Relaxed structures: Pbam Ca2SnO4(010) on P63/mmc WSe2(0001)

1 cell of Ca2SnO4(010) on 2 of WSe2(0001), with [001] along [11-20]; the film is strained by +1.0% and −0.6% in the plane and −0.1% along its normal. The learned potential PET-MAD placed the film on the substrate, for up to three pairs of terminations. DFT then relaxed up to 6 Å on each side of the interface, with the rest of the substrate held and the rest of the film rigid, and the same atoms of each slab alone.

The interface (8 Ca, 16 O, 16 Se, 4 Sn and 8 W atoms), relaxed in r2SCAN+rVV10:
52
Lattice="3.2993 0 0 0 5.7146 0 0 0 57.6" pbc="T T F"
Se 1.656 0.946 6.993
Se 0.006 3.803 6.993
W 0.004 1.898 8.657
W 1.653 4.755 8.657
Se 1.653 0.945 10.317
Se 0.004 3.803 10.317
Se 0 1.905 13.633
Se 1.65 4.762 13.633
W 1.65 0.952 15.3
W 0 3.81 15.3
Se 0 1.905 16.966
Se 1.65 4.762 16.966
Se 1.65 0.952 20.175
Se 0 3.81 20.175
W 0 1.905 21.841
W 1.65 4.762 21.841
Se 1.65 0.952 23.508
Se 0 3.81 23.508
Se 1.663 2.813 26.816
Se 0.014 5.685 26.782
W 0.013 1.844 28.475
W 1.663 4.747 28.451
Se 1.663 2.845 30.116
Se 0.014 5.656 30.141
O 1.662 0.676 32.631
Ca 0.012 2.061 32.849
O 0.012 4.058 33.934
Sn 1.661 5.376 34.368
O 0.012 0.945 34.932
Ca 0.012 2.94 36.194
O 1.661 4.597 36.242
Ca 0.012 0.077 37.45
O 1.661 1.745 37.36
O 0.011 3.821 38.748
Sn 1.66 2.524 39.219
O 0.013 1.226 39.691
Ca 0.012 4.959 40.976
O 1.661 3.289 41.094
O 1.662 0.432 42.178
Ca 0.012 2.102 42.297
O 0.012 4.083 43.581
Sn 1.662 5.38 44.052
O 0.011 0.963 44.525
Ca 0.011 2.945 45.809
O 1.66 4.607 45.909
O 1.66 1.745 47.018
Ca 0.012 0.093 47.078
O 0.01 3.799 48.319
Sn 1.661 2.52 48.896
O 0.013 1.192 49.325
Ca 0.01 4.893 50.398
O 1.659 3.549 50.63

The strained slab of Pbam Ca2SnO4(010) alone (8 Ca, 16 O and 4 Sn atoms), relaxed in r2SCAN+rVV10:
28
Lattice="3.2993 0 0 0 5.7146 0 0 0 32" pbc="T T F"
O 1.658 0.684 6.997
Ca 0.008 2.026 7.239
O 0.008 4.047 8.299
Sn 1.658 5.369 8.728
O 0.008 0.935 9.308
Ca 0.008 2.938 10.563
O 1.658 4.593 10.606
O 1.658 1.742 11.728
Ca 0.008 0.075 11.813
O 0.008 3.819 13.115
Sn 1.658 2.522 13.587
O 0.01 1.224 14.058
Ca 0.009 4.957 15.343
O 1.658 3.287 15.461
O 1.659 0.429 16.546
Ca 0.009 2.099 16.664
O 0.009 4.08 17.948
Sn 1.659 5.378 18.42
O 0.008 0.961 18.892
Ca 0.008 2.943 20.176
O 1.657 4.604 20.276
Ca 0.009 0.091 21.445
O 1.658 1.743 21.385
O 0.007 3.797 22.686
Sn 1.658 2.518 23.264
O 0.01 1.19 23.692
Ca 0.007 4.89 24.765
O 1.656 3.546 24.997

The interface (8 Ca, 16 O, 16 Se, 4 Sn and 8 W atoms), relaxed in r2SCAN+rVV10:
52
Lattice="3.2993 0 0 0 5.7146 0 0 0 57.6" pbc="T T F"
Se 1.656 0.946 7.004
Se 0.006 3.803 7.004
W 0.004 1.898 8.668
W 1.653 4.755 8.668
Se 1.653 0.945 10.328
Se 0.004 3.803 10.328
Se 0 1.905 13.644
Se 1.65 4.762 13.644
W 1.65 0.952 15.31
W 0 3.81 15.31
Se 0 1.905 16.977
Se 1.65 4.762 16.977
Se 1.65 0.952 20.186
Se 0 3.81 20.186
W 0 1.905 21.852
W 1.65 4.762 21.852
Se 1.65 0.952 23.518
Se 0 3.81 23.518
Se 0.022 0.003 26.805
Se 1.672 2.873 26.773
W 0.022 1.939 28.442
W 1.672 4.747 28.463
Se 0.022 0.032 30.1
Se 1.672 2.85 30.14
O 0.019 3.586 32.796
Ca 1.668 5.083 32.8
O 0.018 0.748 33.787
Ca 1.668 2.44 33.936
O 1.668 4.437 35.232
Sn 0.018 0.017 35.687
O 1.668 1.314 36.148
Ca 1.667 3.285 37.437
O 0.018 4.957 37.553
O 0.018 2.097 38.626
Ca 1.667 0.427 38.745
O 1.668 4.161 40.029
Sn 0.018 2.863 40.5
O 1.666 1.566 40.973
Ca 1.666 5.298 42.257
O 0.017 3.629 42.374
O 0.016 0.771 43.461
Ca 1.667 2.441 43.577
O 1.666 4.422 44.862
Sn 0.016 0.005 45.334
O 1.668 1.303 45.772
Ca 1.667 3.27 47.021
O 0.015 4.943 47.206
O 0.017 2.07 48.213
Ca 1.667 0.413 48.465
O 1.667 4.181 49.666
Sn 0.017 2.899 50.036
O 1.666 1.78 50.64

The strained slab of Pbam Ca2SnO4(010) alone (8 Ca, 16 O and 4 Sn atoms), relaxed in r2SCAN+rVV10:
28
Lattice="3.2993 0 0 0 5.7146 0 0 0 32" pbc="T T F"
O 0.015 3.611 7.082
Ca 1.665 5.071 7.095
O 0.015 0.761 8.055
Ca 1.665 2.454 8.209
O 1.665 4.457 9.516
Sn 0.015 0.037 9.963
O 1.665 1.335 10.424
Ca 1.665 3.308 11.713
O 0.015 4.981 11.831
O 0.015 2.122 12.903
Ca 1.664 0.451 13.022
O 1.665 4.185 14.306
Sn 0.015 2.888 14.778
O 1.663 1.59 15.25
Ca 1.663 5.323 16.534
O 0.014 3.653 16.651
O 0.013 0.796 17.738
Ca 1.663 2.466 17.854
O 1.663 4.447 19.139
Sn 0.013 0.029 19.611
O 1.665 1.327 20.049
Ca 1.663 3.294 21.298
O 0.012 4.967 21.483
O 0.014 2.095 22.49
Ca 1.664 0.438 22.742
O 1.664 4.205 23.943
Sn 0.013 2.923 24.313
O 1.663 1.805 24.917

The interface (8 Ca, 16 O, 16 Se, 4 Sn and 8 W atoms), relaxed in r2SCAN+rVV10:
52
Lattice="3.2993 0 0 0 5.7146 0 0 0 57.6" pbc="T T F"
Se 1.656 0.946 7.141
Se 0.006 3.803 7.141
W 0.004 1.898 8.805
W 1.653 4.755 8.805
Se 1.653 0.945 10.465
Se 0.004 3.803 10.465
Se 0 1.905 13.781
Se 1.65 4.762 13.781
W 1.65 0.952 15.447
W 0 3.81 15.447
Se 0 1.905 17.113
Se 1.65 4.762 17.113
Se 1.65 0.952 20.323
Se 0 3.81 20.323
W 0 1.905 21.989
W 1.65 4.762 21.989
Se 1.65 0.952 23.655
Se 0 3.81 23.655
Se 3.294 0.008 26.888
Se 1.645 2.856 26.909
W 3.294 1.895 28.572
W 1.645 4.777 28.553
Se 1.644 2.874 30.21
Se 3.295 5.709 30.234
O 3.283 1.503 32.764
Sn 1.633 2.679 33.266
O 3.283 3.963 33.597
Ca 3.283 0.195 34.845
O 1.633 1.875 35.102
O 1.633 4.73 36.095
Ca 3.282 3.05 36.283
O 3.282 1.087 37.534
Sn 1.632 5.505 37.971
O 3.284 4.207 38.442
Ca 3.283 2.225 39.727
O 1.633 0.555 39.845
O 1.634 3.412 40.93
Ca 3.283 5.082 41.048
O 3.283 1.349 42.332
Sn 1.633 2.646 42.804
O 3.282 3.944 43.276
Ca 3.282 0.211 44.56
O 1.633 1.88 44.678
O 1.632 4.738 45.764
Ca 3.282 3.068 45.88
O 3.281 1.091 47.159
Sn 1.632 5.509 47.631
O 3.283 4.214 48.067
Ca 3.284 2.216 49.382
O 1.632 0.523 49.532
O 1.634 3.376 50.507
Ca 3.283 4.834 50.511

The strained slab of Pbam Ca2SnO4(010) alone (8 Ca, 16 O and 4 Sn atoms), relaxed in r2SCAN+rVV10:
28
Lattice="3.2993 0 0 0 5.7146 0 0 0 32" pbc="T T F"
O 3.279 1.558 7.088
Sn 1.629 2.679 7.673
O 3.279 3.958 8.06
Ca 3.279 0.195 9.252
O 1.629 1.855 9.496
O 1.629 4.728 10.508
Ca 3.279 3.052 10.686
O 3.278 1.088 11.94
Sn 1.629 5.505 12.381
O 3.28 4.207 12.853
Ca 3.279 2.225 14.138
O 1.629 0.555 14.255
O 1.63 3.412 15.34
Ca 3.279 5.082 15.458
O 3.28 1.349 16.743
Sn 1.63 2.646 17.214
O 3.278 3.944 17.686
Ca 3.278 0.211 18.97
O 1.629 1.88 19.088
O 1.628 4.738 20.174
Ca 3.279 3.068 20.291
O 3.277 1.091 21.569
Sn 1.628 5.508 22.041
O 3.279 4.214 22.478
Ca 3.28 2.216 23.792
O 1.628 0.523 23.942
O 1.63 3.375 24.918
Ca 3.28 4.834 24.921
